Relaxed point defects in CaSrSeTe (P63mc)

Each is one defect in a periodic cell, named by the atoms that it adds and removes. Nearby atoms may have rearranged, and its site needn't be the most stable one. Unless it was free, the lattice is the bulk crystal's, which may come from another functional.

Ca in place of one Te atom (Ca15Se14Sr14Te13, charge +3, atomic moments summing to 0.2 μB), relaxed in r2SCAN+rVV10:
56
Lattice="-8.8364 -7.6526 0 -11.0456 3.8263 0 0 0 -14.8058" pbc="T T T"
Se -15.404 -3.838 -13.223
Se -11.042 -3.79 -13.198
Se -6.63 -3.801 -13.206
Se -13.264 0.031 -13.173
Se -8.848 0.01 -13.173
Se -4.467 -0.008 -13.243
Se -8.833 -7.591 -13.013
Sr -11.242 -6.322 -11.582
Sr -17.47 -2.504 -11.577
Sr -8.827 -2.547 -11.451
Sr -13.232 -2.52 -11.427
Sr -4.456 -2.527 -11.45
Sr -11.054 1.226 -11.436
Sr -6.625 1.255 -11.445
Te -13.261 -5.077 -9.313
Te -11 -1.324 -9.31
Te -6.661 -1.299 -9.296
Te -15.464 -1.215 -9.317
Te -2.275 -1.194 -9.299
Te -8.778 2.627 -9.295
Ca -8.837 -7.035 -8.974
Ca -13.211 -2.519 -7.393
Ca -4.469 -2.539 -7.355
Ca -11.064 1.133 -7.363
Ca -6.632 1.242 -7.352
Ca -8.825 -2.449 -7.318
Ca -11.483 -6.301 -7.16
Ca -17.225 -2.481 -7.168
Se -8.835 -7.489 -6.096
Se -11.031 -3.799 -5.789
Se -6.634 -3.812 -5.78
Se -13.268 0.027 -5.789
Se -8.855 0.037 -5.762
Se -15.333 -3.864 -5.697
Se -4.528 -0.038 -5.675
Sr -8.834 -5.075 -3.972
Sr -2.217 -1.274 -3.962
Sr -8.822 2.578 -3.957
Sr -13.228 -5.092 -3.865
Sr -11.064 -1.251 -3.94
Sr -6.683 -1.282 -3.899
Sr -15.426 -1.236 -3.907
Te -11.004 -6.39 -1.887
Te -8.877 -2.554 -1.882
Te -17.675 -2.53 -1.896
Te -13.241 -2.525 -1.872
Te -4.415 -2.516 -1.885
Te -11.042 1.324 -1.902
Te -6.649 1.297 -1.887
Ca -13.249 -5.087 -0.049
Ca -8.834 -5.089 -0.004
Ca -6.664 -1.263 -0.036
Ca -2.204 -1.276 -0.007
Ca -15.438 -1.241 -0.035
Ca -11.053 -1.237 -0.014
Ca -8.835 2.566 -0.009

Te in place of one Ca atom (Ca31Se32Sr32Te33, charge +2), relaxed in r2SCAN+rVV10:
128
Lattice="0 0 14.8058 17.6729 0 0 8.8364 15.3052 0" pbc="T T T"
Ca 8.834 2.548 0.035
Ca 6.642 6.387 0.036
Ca 11.027 6.385 0.037
Ca 8.836 10.184 0.036
Ca 13.256 10.203 0.034
Ca 17.671 10.211 0.034
Ca 22.088 10.205 0.034
Ca 15.47 14.025 0.034
Ca 19.874 14.025 0.034
Ca 4.488 2.581 0.082
Ca 13.182 2.58 0.082
Ca 15.4 6.424 0.082
Ca 19.942 6.425 0.082
Ca 11.056 13.95 0.081
Ca 24.29 13.951 0.082
Se 4.412 0.003 1.646
Se 8.835 0 1.647
Se 13.26 0.003 1.645
Se 17.673 0.02 1.592
Se 15.483 3.816 1.594
Se 19.86 3.816 1.595
Se 17.671 7.646 1.646
Se 15.462 11.477 1.647
Se 19.882 11.478 1.647
Se 6.635 3.834 1.666
Se 11.033 3.833 1.666
Se 4.429 7.657 1.666
Se 8.835 7.652 1.66
Se 13.241 7.656 1.666
Se 6.628 11.465 1.666
Se 11.043 11.465 1.666
Sr 2.205 1.276 3.44
Sr 15.467 1.276 3.44
Sr 17.67 5.099 3.441
Sr 6.633 1.268 3.46
Sr 11.036 1.267 3.459
Sr 4.436 5.113 3.468
Sr 8.834 5.104 3.464
Sr 13.233 5.111 3.468
Sr 6.628 8.925 3.464
Sr 11.042 8.925 3.464
Sr 15.464 8.937 3.46
Sr 19.878 8.937 3.46
Sr 8.835 12.729 3.468
Sr 13.263 12.75 3.46
Sr 17.672 12.753 3.457
Sr 22.08 12.75 3.46
Te 8.835 2.55 5.549
Te 4.412 2.554 5.532
Te 13.259 2.551 5.531
Te 17.672 2.551 5.534
Te 6.629 6.379 5.549
Te 11.039 6.378 5.548
Te 15.461 6.371 5.534
Te 19.88 6.371 5.533
Te 8.835 10.198 5.549
Te 13.253 10.203 5.549
Te 22.089 10.203 5.549
Te 11.039 14.032 5.532
Te 24.306 14.032 5.533
Te 17.671 10.199 5.552
Te 15.46 14.031 5.552
Te 19.885 14.031 5.552
Ca 2.219 1.268 7.408
Ca 6.626 1.275 7.43
Ca 11.043 1.274 7.43
Ca 15.451 1.267 7.408
Ca 4.428 5.108 7.416
Ca 8.834 5.1 7.433
Ca 13.24 5.105 7.416
Ca 17.67 5.113 7.408
Ca 6.626 8.926 7.433
Ca 11.044 8.925 7.433
Ca 15.461 8.927 7.43
Ca 19.88 8.927 7.43
Ca 8.836 12.739 7.416
Ca 13.254 12.752 7.43
Ca 17.672 12.753 7.434
Ca 22.09 12.752 7.43
Se -0.001 0.001 9.062
Se 4.387 0.017 9.09
Se 8.835 0.004 9.059
Se 13.283 0.016 9.091
Se 6.625 3.831 9.056
Se 11.044 3.83 9.056
Se 15.463 3.824 9.061
Se 19.879 3.825 9.061
Se 4.42 7.649 9.056
Se 13.248 7.648 9.057
Se 17.67 7.617 9.091
Se 8.834 7.651 9.058
Se 6.632 11.476 9.057
Se 11.04 11.475 9.056
Se 15.458 11.475 9.06
Se 19.885 11.476 9.06
Sr 17.672 2.55 10.721
Sr 8.834 2.549 10.848
Sr 4.452 2.596 10.821
Sr 13.217 2.595 10.821
Sr 15.405 6.384 10.82
Sr 19.937 6.385 10.821
Sr 13.255 10.203 10.849
Sr 17.672 10.206 10.843
Sr 22.089 10.203 10.849
Sr 11.023 13.975 10.82
Sr 15.465 14.028 10.842
Sr 19.878 14.027 10.843
Sr 24.321 13.975 10.82
Sr 6.637 6.384 10.856
Sr 11.032 6.382 10.856
Sr 8.836 10.189 10.856
Te 6.589 1.275 12.94
Te 11.079 1.274 12.941
Te 15.481 8.893 12.94
Te 19.862 8.896 12.941
Te 13.236 12.785 12.941
Te 17.671 12.753 12.942
Te 22.109 12.786 12.941
Te 2.145 1.311 13.048
Te 15.527 1.311 13.048
Te 17.67 5.028 13.049
Te 4.403 5.093 12.957
Te 8.834 5.091 12.952
Te 13.265 5.093 12.957
Te 6.619 8.931 12.952
Te 11.052 8.93 12.952
Te 8.836 12.768 12.956
Te 17.672 2.548 14.582

Te in place of one Sr atom (Ca32Se32Sr31Te33, charge +2), relaxed in r2SCAN+rVV10:
128
Lattice="0 0 14.8058 17.6729 0 0 8.8364 15.3052 0" pbc="T T T"
Ca 4.463 2.616 0.015
Ca 13.205 2.615 0.015
Ca 15.382 6.383 0.015
Ca 19.96 6.384 0.015
Ca 11.012 13.956 0.016
Ca 24.332 13.956 0.016
Ca 17.672 2.551 0.123
Se 4.371 0.026 1.559
Se 8.835 0.004 1.608
Se 13.299 0.026 1.559
Se 17.672 0.005 1.601
Se 6.626 3.833 1.616
Se 11.043 3.832 1.616
Se 15.466 3.823 1.602
Se 19.876 3.823 1.602
Se 4.422 7.649 1.616
Se 13.247 7.648 1.616
Se 17.671 7.598 1.559
Se 8.835 7.652 1.61
Se 6.631 11.475 1.616
Se 11.039 11.475 1.616
Se 15.458 11.475 1.608
Se 19.885 11.476 1.608
Sr 2.215 1.27 3.438
Sr 6.62 1.275 3.41
Sr 11.05 1.274 3.41
Sr 15.455 1.27 3.438
Sr 4.423 5.105 3.43
Sr 8.834 5.102 3.412
Sr 13.247 5.104 3.43
Sr 17.671 5.11 3.438
Sr 6.627 8.926 3.412
Sr 11.043 8.926 3.412
Sr 15.465 8.921 3.41
Sr 19.877 8.922 3.41
Sr 8.835 12.746 3.43
Sr 13.25 12.759 3.41
Sr 17.671 12.753 3.405
Sr 22.093 12.759 3.41
Te 4.406 2.556 5.524
Te 8.836 2.55 5.492
Te 13.265 2.556 5.525
Te 17.672 2.551 5.507
Te 6.632 6.38 5.497
Te 11.039 6.379 5.497
Te 15.462 6.364 5.525
Te 19.88 6.365 5.524
Te 8.836 10.197 5.497
Te 13.253 10.203 5.492
Te 17.671 10.198 5.489
Te 22.09 10.203 5.492
Te 11.034 14.036 5.525
Te 15.459 14.032 5.489
Te 19.885 14.031 5.489
Te 24.31 14.036 5.525
Ca 2.19 1.286 7.42
Ca 6.635 1.267 7.381
Ca 11.035 1.266 7.382
Ca 15.481 1.285 7.421
Ca 4.446 5.118 7.383
Ca 8.834 5.104 7.382
Ca 13.222 5.117 7.383
Ca 17.671 5.081 7.421
Ca 6.628 8.925 7.382
Ca 11.041 8.924 7.382
Ca 15.464 8.938 7.381
Ca 19.878 8.939 7.381
Ca 8.836 12.717 7.382
Ca 13.264 12.75 7.382
Ca 22.079 12.749 7.381
Ca 17.671 12.753 7.38
Se 4.414 0.002 9.016
Se 8.835 0.001 9.013
Se 13.257 0.001 9.016
Se 6.631 3.833 9.004
Se 11.038 3.833 9.003
Se 17.671 7.649 9.016
Se 4.426 7.653 9.004
Se 8.835 7.652 9.005
Se 13.244 7.653 9.004
Se 6.63 11.469 9.004
Se 11.041 11.469 9.004
Se 15.46 11.477 9.014
Se 19.882 11.477 9.014
Se 17.672 0.121 9.137
Se 15.568 3.767 9.134
Se 19.776 3.768 9.131
Sr 8.835 2.549 10.807
Sr 4.457 2.569 10.759
Sr 13.212 2.567 10.76
Sr 6.641 6.386 10.801
Sr 11.029 6.385 10.801
Sr 15.427 6.405 10.76
Sr 19.916 6.405 10.759
Sr 8.835 10.186 10.801
Sr 13.255 10.204 10.807
Sr 17.671 10.206 10.801
Sr 22.088 10.203 10.807
Sr 11.052 13.983 10.761
Sr 15.465 14.028 10.801
Sr 19.878 14.028 10.801
Sr 24.292 13.983 10.76
Te 17.67 2.548 11.12
Te 2.099 1.338 12.773
Te 15.572 1.338 12.773
Te 17.672 4.975 12.772
Te 6.584 1.278 12.903
Te 11.083 1.277 12.903
Te 4.41 5.097 12.884
Te 8.835 5.095 12.902
Te 13.26 5.096 12.884
Te 6.622 8.931 12.902
Te 11.049 8.929 12.903
Te 15.48 8.889 12.904
Te 19.862 8.889 12.903
Te 8.835 12.762 12.885
Te 13.23 12.787 12.904
Te 17.672 12.753 12.9
Te 22.113 12.787 12.903
Ca 8.834 2.549 14.794
Ca 6.638 6.385 14.792
Ca 11.031 6.384 14.792
Ca 8.835 10.189 14.792
Ca 13.255 10.203 14.794
Ca 17.671 10.206 14.792
Ca 22.087 10.204 14.794
Ca 15.466 14.028 14.792
Ca 19.878 14.028 14.792

One Ca vacancy (Ca31Se32Sr32Te32, charge -2), relaxed in r2SCAN+rVV10:
127
Lattice="0 0 14.8058 17.6729 0 0 8.8364 15.3052 0" pbc="T T T"
Ca 4.345 2.569 0.007
Ca 8.835 2.555 0.004
Ca 13.326 2.571 0.006
Ca 15.483 6.306 0.007
Ca 19.861 6.304 0.006
Ca 6.615 6.371 0.001
Ca 11.056 6.372 0.001
Ca 8.835 10.217 0.001
Ca 13.25 10.202 0.004
Ca 17.672 10.192 0.003
Ca 22.093 10.202 0.004
Ca 15.452 14.035 0.003
Ca 19.89 14.037 0.003
Ca 10.991 14.083 0.006
Ca 24.351 14.085 0.007
Se 8.835 0 1.631
Se 6.646 3.831 1.628
Se 11.025 3.831 1.628
Se 4.431 7.667 1.628
Se 8.835 7.653 1.623
Se 13.24 7.667 1.628
Se 17.672 7.664 1.628
Se 6.62 11.46 1.628
Se 11.05 11.46 1.628
Se 15.462 11.478 1.631
Se 19.881 11.479 1.631
Se 13.263 15.298 1.628
Se 22.079 15.3 1.628
Se 2.329 3.896 1.695
Se 15.341 3.897 1.695
Se 8.835 15.165 1.695
Sr 2.154 1.305 3.326
Sr 15.516 1.306 3.326
Sr 17.672 5.04 3.327
Sr 6.609 1.283 3.415
Sr 11.06 1.283 3.415
Sr 4.436 5.112 3.441
Sr 8.835 5.107 3.428
Sr 13.235 5.113 3.441
Sr 6.631 8.925 3.428
Sr 11.04 8.925 3.428
Sr 15.465 8.909 3.415
Sr 19.88 8.91 3.415
Sr 8.834 12.732 3.441
Sr 13.239 12.764 3.415
Sr 17.672 12.754 3.414
Sr 22.104 12.765 3.415
Te 4.409 2.538 5.517
Te 8.835 2.545 5.513
Te 13.261 2.539 5.517
Te 17.672 2.551 5.502
Te 6.634 6.382 5.544
Te 11.036 6.382 5.543
Te 15.478 6.376 5.517
Te 19.867 6.377 5.516
Te 8.836 10.194 5.543
Te 13.259 10.206 5.513
Te 17.673 10.207 5.511
Te 22.085 10.207 5.513
Te 11.051 14.042 5.516
Te 15.466 14.028 5.51
Te 19.877 14.029 5.511
Te 24.292 14.043 5.517
Ca 2.19 1.284 7.409
Ca 6.613 1.277 7.402
Ca 11.055 1.278 7.402
Ca 15.479 1.285 7.409
Ca 4.39 5.085 7.411
Ca 8.835 5.093 7.412
Ca 13.28 5.086 7.411
Ca 17.672 5.081 7.408
Ca 6.619 8.932 7.412
Ca 11.052 8.932 7.412
Ca 15.468 8.916 7.402
Ca 19.878 8.917 7.402
Ca 8.835 12.785 7.411
Ca 13.246 12.762 7.402
Ca 17.671 12.754 7.406
Ca 22.097 12.764 7.402
Se 17.671 0.014 9.042
Se 6.63 3.823 9.029
Se 11.04 3.824 9.028
Se 15.475 3.819 9.042
Se 19.868 3.818 9.043
Se 8.835 7.653 9.035
Se 13.254 7.657 9.028
Se 17.673 7.668 9.017
Se 22.09 7.657 9.028
Se 11.049 11.476 9.028
Se 15.464 11.479 9.026
Se 19.88 11.48 9.026
Se 24.295 11.477 9.029
Se 13.267 15.296 9.017
Se 17.671 15.304 9.026
Se 22.075 15.297 9.017
Sr 4.397 2.535 10.84
Sr 8.835 2.545 10.832
Sr 13.274 2.537 10.84
Sr 6.619 6.373 10.821
Sr 11.052 6.374 10.821
Sr 15.486 6.367 10.84
Sr 19.858 6.367 10.84
Sr 8.835 10.212 10.821
Sr 13.259 10.206 10.833
Sr 17.672 10.2 10.834
Sr 22.085 10.207 10.833
Sr 15.459 14.031 10.834
Sr 19.884 14.033 10.834
Sr 11.046 14.054 10.841
Sr 24.296 14.056 10.84
Sr 17.672 2.551 11.026
Te 2.263 1.243 12.9
Te 15.407 1.244 12.9
Te 6.635 1.277 12.928
Te 11.035 1.278 12.928
Te 4.431 5.109 12.903
Te 8.835 5.109 12.913
Te 13.24 5.11 12.903
Te 17.672 5.164 12.9
Te 6.632 8.925 12.913
Te 11.038 8.924 12.913
Te 15.456 8.934 12.929
Te 19.888 8.934 12.929
Te 8.834 12.738 12.904
Te 13.256 12.745 12.929
Te 22.087 12.746 12.928
Te 17.672 12.754 12.923
